Relaxed surfaces of BeMg15O16 (P42/mmc)

Miller indices refer to the conventional cell with roughly a = 7.5 Å, c = 10.4 Å. A slab's termination, or an adsorbate's site, needn't be the most stable one. Unless it was free, the lattice is the bulk crystal's, which may come from another functional.

A (001) slab (2 Be, 30 Mg and 32 O atoms), relaxed in r2SCAN with the first 24 atoms held:
64
Lattice="7.5705 0 0 0 7.5705 0 0 0 24.8394" pbc="T T F"
Mg 0 0 11.131
Mg 1.931 1.931 11.131
Mg 5.639 1.931 11.131
Mg 0 3.785 11.105
Mg 3.785 3.785 11.131
Mg 1.931 5.639 11.131
Mg 5.639 5.639 11.131
Mg 3.785 0 11.157
O 0 1.488 12.381
O 3.785 2.3 12.437
O 1.515 3.785 12.402
O 6.055 3.785 12.402
O 3.785 5.271 12.437
O 0 6.082 12.381
O 2.423 0 12.573
O 5.147 0 12.573
Mg 0 0 13.77
Be 3.785 0 13.77
Mg 2.061 1.788 13.77
Mg 5.51 1.788 13.77
Mg 0 3.785 13.77
Mg 3.785 3.785 13.77
Mg 2.061 5.782 13.77
Mg 5.51 5.782 13.77
Be 0 3.785 6.804
O 0 2.191 6.92
O 0 5.38 6.92
Mg 0 0 7.005
O 2.123 3.785 7.494
O 5.447 3.785 7.494
O 1.842 0 7.904
O 5.729 0 7.904
Mg 1.46 2.081 8.229
Mg 6.111 2.081 8.229
Mg 1.46 5.489 8.229
Mg 6.111 5.489 8.229
Mg 3.785 0 8.423
Mg 3.785 3.785 8.484
O 3.785 1.436 9.855
O 0 1.733 9.878
O 0 5.837 9.878
O 3.785 6.134 9.855
O 2.159 3.785 10.075
O 5.412 3.785 10.075
O 1.626 0 14.866
O 5.944 0 14.866
O 3.785 1.928 14.906
O 3.785 5.643 14.906
O 0 2.296 15.068
O 0 5.275 15.068
Mg 0 0 16.428
Mg 0 3.785 16.399
Mg 2.293 1.73 16.627
Mg 5.277 1.73 16.627
Mg 2.293 5.841 16.627
Mg 5.277 5.841 16.627
O 1.933 3.785 16.821
O 5.638 3.785 16.821
O 1.718 0 17.462
O 5.853 0 17.462
Mg 3.785 3.785 17.776
O 3.785 1.874 17.901
O 3.785 5.697 17.901
Mg 3.785 0 18.29

A (001) slab (2 Be, 30 Mg and 32 O atoms), relaxed in r2SCAN with the first 24 atoms held:
64
Lattice="7.5705 0 0 0 7.5705 0 0 0 24.7398" pbc="T T F"
Mg 0 0 10.996
Mg 3.785 0 10.97
Mg 1.931 1.931 10.996
Mg 5.639 1.931 10.996
Mg 0 3.785 11.022
Mg 3.785 3.785 10.996
Mg 1.931 5.639 10.996
Mg 5.639 5.639 10.996
O 1.488 0 12.246
O 6.082 0 12.246
O 3.785 1.515 12.267
O 2.3 3.785 12.302
O 5.271 3.785 12.302
O 3.785 6.055 12.267
O 0 2.423 12.437
O 0 5.147 12.437
Mg 0 0 13.635
Mg 3.785 0 13.635
Mg 1.788 2.061 13.635
Mg 5.782 2.061 13.635
Be 0 3.785 13.635
Mg 3.785 3.785 13.635
Mg 1.788 5.51 13.635
Mg 5.782 5.51 13.635
Be 3.785 0 6.649
Mg 0 0 6.875
O 2.337 0 6.93
O 5.233 0 6.93
O 0 1.777 7.732
O 0 5.794 7.732
Mg 0 3.785 8.209
Mg 1.972 1.468 8.3
Mg 5.599 1.468 8.3
Mg 3.785 3.785 8.251
Mg 1.972 6.103 8.3
Mg 5.599 6.103 8.3
O 3.785 2.111 9.377
O 3.785 5.46 9.377
O 1.452 3.785 9.625
O 6.119 3.785 9.625
O 1.704 0 9.716
O 5.867 0 9.716
O 3.785 1.849 14.517
O 1.299 3.785 14.476
O 6.272 3.785 14.476
O 3.785 5.722 14.517
O 0 1.412 14.769
O 0 6.159 14.769
Mg 0 3.785 16.221
Mg 0 0 16.337
O 1.919 0 16.837
O 5.651 0 16.837
O 1.873 3.785 17.179
O 5.697 3.785 17.179
Mg 3.785 0 17.275
Mg 1.875 1.863 17.548
Mg 5.696 1.863 17.548
Mg 1.875 5.708 17.548
Mg 5.696 5.708 17.548
O 0 1.862 17.578
Mg 3.785 3.785 17.643
O 0 5.708 17.578
O 3.785 1.843 18.028
O 3.785 5.727 18.028

A (110) slab (4 Be, 60 Mg and 64 O atoms), relaxed in r2SCAN with the first 48 atoms held:
128
Lattice="10.5549 0 0 0 10.7063 0 0 0 25.0263" pbc="T T F"
Mg 2.639 0 11.387
Mg 7.916 0 11.387
Mg 0 0.193 11.397
Be 0 2.677 11.442
Mg 2.612 2.677 11.442
Mg 5.277 2.677 11.442
Mg 7.942 2.677 11.442
Mg 0 8.03 11.442
Mg 2.665 8.03 11.442
Be 5.277 8.03 11.442
Mg 7.89 8.03 11.442
Mg 5.277 10.514 11.397
Mg 0 5.16 11.486
Mg 2.639 5.353 11.496
Mg 7.916 5.353 11.496
Mg 5.277 5.546 11.486
O 1.197 1.714 12.405
O 9.358 1.714 12.405
O 4.08 8.993 12.405
O 6.475 8.993 12.405
O 3.909 3.748 12.513
O 6.646 3.748 12.513
O 1.368 6.958 12.513
O 9.187 6.958 12.513
O 3.889 1.053 13.066
O 6.666 1.053 13.066
O 1.332 4.303 13.068
O 9.222 4.303 13.068
O 3.945 6.403 13.068
O 6.61 6.403 13.068
O 1.389 9.654 13.066
O 9.166 9.654 13.066
Mg 0 2.721 13.925
Mg 5.277 7.985 13.925
Mg 0 0 14.118
Mg 2.639 0 14.118
Mg 5.277 0 14.118
Mg 7.916 0 14.118
Mg 2.639 2.731 14.118
Mg 7.916 2.731 14.118
Mg 0 5.353 14.118
Mg 2.639 5.353 14.118
Mg 5.277 5.353 14.118
Mg 7.916 5.353 14.118
Mg 2.639 7.975 14.118
Mg 7.916 7.975 14.118
Mg 5.277 2.721 14.311
Mg 0 7.985 14.311
Mg 0 0.614 6.885
Mg 0 3.627 7.006
O 1.273 2.117 7.296
O 9.282 2.117 7.296
O 1.338 10.016 7.586
O 9.217 10.016 7.586
O 1.407 4.866 7.753
O 9.148 4.866 7.753
Mg 5.277 8.876 7.973
O 3.824 7.414 8.052
O 6.731 7.414 8.052
Mg 2.509 0.784 8.255
Mg 8.046 0.784 8.255
O 3.841 2.314 8.281
O 6.714 2.314 8.281
Mg 2.533 8.844 8.53
Mg 8.022 8.844 8.53
Mg 5.277 3.612 8.634
Mg 2.169 3.321 8.676
Mg 8.386 3.321 8.676
Mg 2.707 5.966 8.684
Mg 7.848 5.966 8.684
O 3.953 10.138 8.72
O 6.602 10.138 8.72
Mg 5.277 0.952 8.892
Mg 0 5.659 8.873
Mg 0 10.018 9.075
Mg 5.277 6.575 9.167
O 3.924 4.701 9.742
O 6.631 4.701 9.742
O 1.359 0.768 10.008
O 9.196 0.768 10.008
O 1.394 6.306 10.129
O 9.161 6.306 10.129
O 1.445 9.066 10.382
O 9.11 9.066 10.382
O 1.244 3.667 10.622
O 9.311 3.667 10.622
O 3.994 1.316 10.736
O 6.561 1.316 10.736
O 4.119 7.083 10.752
O 6.436 7.083 10.752
O 3.968 9.139 14.961
O 6.587 9.139 14.961
O 1.37 1.771 15.211
O 9.185 1.771 15.211
O 3.881 3.818 15.255
O 6.674 3.818 15.255
O 1.583 6.563 15.257
O 8.971 6.563 15.257
O 1.288 9.429 15.622
O 9.266 9.429 15.622
O 3.85 0.628 16.328
O 6.705 0.628 16.328
Mg 0 2.171 16.632
Mg 2.846 9.735 16.615
Mg 5.277 9.697 16.63
Mg 7.709 9.735 16.615
Mg 2.903 2.221 16.786
Mg 7.652 2.221 16.786
Mg 5.277 4.383 16.911
Mg 0 9.039 16.988
Mg 2.462 6.953 17.138
Mg 8.093 6.953 17.138
O 3.927 5.704 17.457
O 6.628 5.704 17.457
O 1.386 3.237 17.557
O 9.169 3.237 17.557
O 3.808 8.444 17.601
O 6.746 8.444 17.601
Mg 5.277 7.134 17.837
Mg 0 4.492 18.008
O 3.959 2.995 18.296
O 6.596 2.995 18.296
Mg 2.704 4.502 18.323
Mg 7.851 4.502 18.323
Be 5.277 2.521 18.545
O 1.287 5.944 18.479
O 9.268 5.944 18.479
Be 0 6.79 18.519

A (201) slab (6 Be, 90 Mg and 96 O atoms), relaxed in r2SCAN with the first 80 atoms held:
192
Lattice="7.5705 0 0 0 22.4263 0 0 0 26.6953" pbc="T T F"
O 3.785 4.211 11.445
Mg 1.931 5.548 11.482
Mg 5.639 5.548 11.482
Mg 3.785 11.141 11.518
Mg 0 11.166 11.527
O 0 15.212 11.531
Mg 3.785 22.33 11.51
Mg 0 22.355 11.518
O 3.785 6.902 11.576
Mg 1.931 16.735 11.555
Mg 5.639 16.735 11.555
O 0 18.061 11.56
O 1.488 1.105 11.941
O 6.082 1.105 11.941
O 2.3 12.371 11.959
O 5.271 12.371 11.959
O 0 6.575 12.321
O 3.785 17.84 12.343
Mg 2.061 19.267 12.311
Mg 5.51 19.267 12.311
Mg 0 2.412 12.409
Mg 3.785 2.412 12.409
Be 0 13.625 12.409
Mg 3.785 13.625 12.409
Mg 2.061 7.983 12.508
Mg 5.51 7.983 12.508
O 3.785 9.41 12.476
O 0 20.675 12.498
O 1.488 3.719 12.878
O 6.082 3.719 12.878
O 2.3 14.88 12.859
O 5.271 14.88 12.859
O 3.785 20.349 13.242
Mg 0 4.896 13.3
Mg 3.785 4.921 13.309
O 0 9.189 13.258
Mg 1.931 10.516 13.264
Mg 5.639 10.516 13.264
O 0 12.038 13.287
Mg 0 16.084 13.291
Mg 3.785 16.109 13.3
Mg 1.931 21.703 13.336
Mg 5.639 21.703 13.336
O 3.785 0.613 13.374
O 1.515 17.305 13.729
O 6.055 17.305 13.729
O 2.423 6.253 13.787
O 5.147 6.253 13.787
Mg 1.788 13.043 14.033
Mg 5.782 13.043 14.033
O 3.785 11.571 14.084
O 0 14.293 14.095
Mg 0 7.38 14.191
Be 3.785 7.38 14.191
Mg 0 18.593 14.191
Mg 3.785 18.593 14.191
O 0 0.467 14.286
Mg 1.788 1.716 14.349
Mg 5.782 1.716 14.349
O 3.785 3.188 14.297
O 2.423 8.507 14.595
O 5.147 8.507 14.595
O 1.515 19.881 14.653
O 6.055 19.881 14.653
O 3.785 14.147 15.008
Mg 1.931 15.483 15.045
Mg 5.639 15.483 15.045
O 0 2.721 15.094
Mg 1.931 4.244 15.118
Mg 5.639 4.244 15.118
O 0 5.57 15.123
Mg 3.785 9.839 15.073
Mg 0 9.864 15.082
O 3.785 16.837 15.139
Mg 0 21.101 15.09
Mg 3.785 21.077 15.082
O 1.488 11.04 15.504
O 6.082 11.04 15.504
O 2.3 22.306 15.522
O 5.271 22.306 15.522
O 0 18.269 6.767
O 1.778 21.424 6.827
O 5.793 21.424 6.827
Mg 3.785 21.514 6.844
O 0 3.263 7.199
Mg 1.332 19.539 7.234
Mg 6.239 19.539 7.234
Mg 0 22.317 7.277
Mg 1.853 3.016 7.45
Mg 5.718 3.016 7.45
O 3.785 3.113 7.685
O 0 6.076 7.987
Mg 0 12.731 8.298
O 3.785 6.403 8.446
Mg 1.771 6.399 8.536
Mg 5.799 6.399 8.536
O 1.672 1.45 8.591
O 5.898 1.45 8.591
O 1.406 13.918 8.597
O 6.165 13.918 8.597
Mg 3.785 1.327 8.69
O 0 9.451 8.695
Mg 0 17.78 8.719
O 2.565 19.365 8.694
O 5.006 19.365 8.694
O 0 19.94 8.788
O 3.785 21.748 8.799
Mg 0 4.335 8.925
O 0 10.922 9.05
Be 3.785 20.19 8.966
Be 0 1.459 9.219
Mg 2.571 15.232 9.209
Mg 5 15.232 9.209
Mg 3.785 17.919 9.24
Mg 1.747 21.409 9.214
Mg 5.824 21.409 9.214
Mg 3.785 4.584 9.328
O 1.413 16.684 9.43
O 6.158 16.684 9.43
Mg 1.864 9.605 9.524
Mg 5.707 9.605 9.524
O 3.785 9.853 9.484
O 0 22.319 9.527
O 1.84 4.525 9.58
O 5.731 4.525 9.58
Mg 0 15.201 9.585
Mg 3.785 7.776 9.935
O 3.785 13.764 10.026
O 1.715 7.577 10.093
O 5.856 7.577 10.093
O 0 2.657 10.291
Mg 1.915 13.026 10.259
Mg 5.656 13.026 10.259
O 3.785 16.337 10.292
Mg 1.931 2.494 10.423
Mg 5.639 2.494 10.423
O 3.785 1.7 10.568
O 0 12.885 10.695
Mg 0 19.844 10.716
Mg 0 8.306 10.76
O 2.151 20.888 11.113
O 5.419 20.888 11.113
O 1.416 9.826 11.386
O 6.155 9.826 11.386
Be 0 1.267 15.816
Mg 3.785 12.373 15.88
Mg 2.313 7.11 16.045
Mg 5.257 7.11 16.045
Mg 0 13.017 16.063
O 3.785 5.774 16.246
O 3.785 19.38 16.196
Mg 2.083 18.164 16.418
Mg 5.487 18.164 16.418
Mg 3.785 0.716 16.519
O 1.417 14.354 16.547
O 6.154 14.354 16.547
O 0 17.623 16.551
Mg 3.785 15.201 16.784
Mg 0 3.852 16.86
O 1.905 3.777 17.037
O 5.665 3.777 17.037
O 3.785 8.503 17.006
O 0 21.051 17.042
Mg 2.109 10.083 17.118
Mg 5.462 10.083 17.118
Mg 1.882 21.053 17.071
Mg 5.689 21.053 17.071
O 0 9.318 17.159
Mg 0 15.703 17.231
O 0 1.566 17.348
Mg 3.785 4.042 17.311
O 3.785 11.107 17.289
O 2.473 16.554 17.769
O 5.098 16.554 17.769
Mg 0 19.207 17.938
O 3.785 21.662 17.926
O 3.785 1.987 18.008
O 1.704 6.837 18.015
O 5.867 6.837 18.015
Mg 0 7.656 18.028
O 1.905 19.376 18.149
O 5.666 19.376 18.149
Mg 1.64 2.177 18.215
Mg 5.93 2.177 18.215
Mg 3.785 6.904 18.181
Mg 3.785 19.678 18.212
Be 3.785 16.851 18.273
Mg 1.757 5.059 18.778
Mg 5.814 5.059 18.778
O 0 4.144 18.918
O 3.785 5.075 19.028
Mg 3.785 0.512 19.397
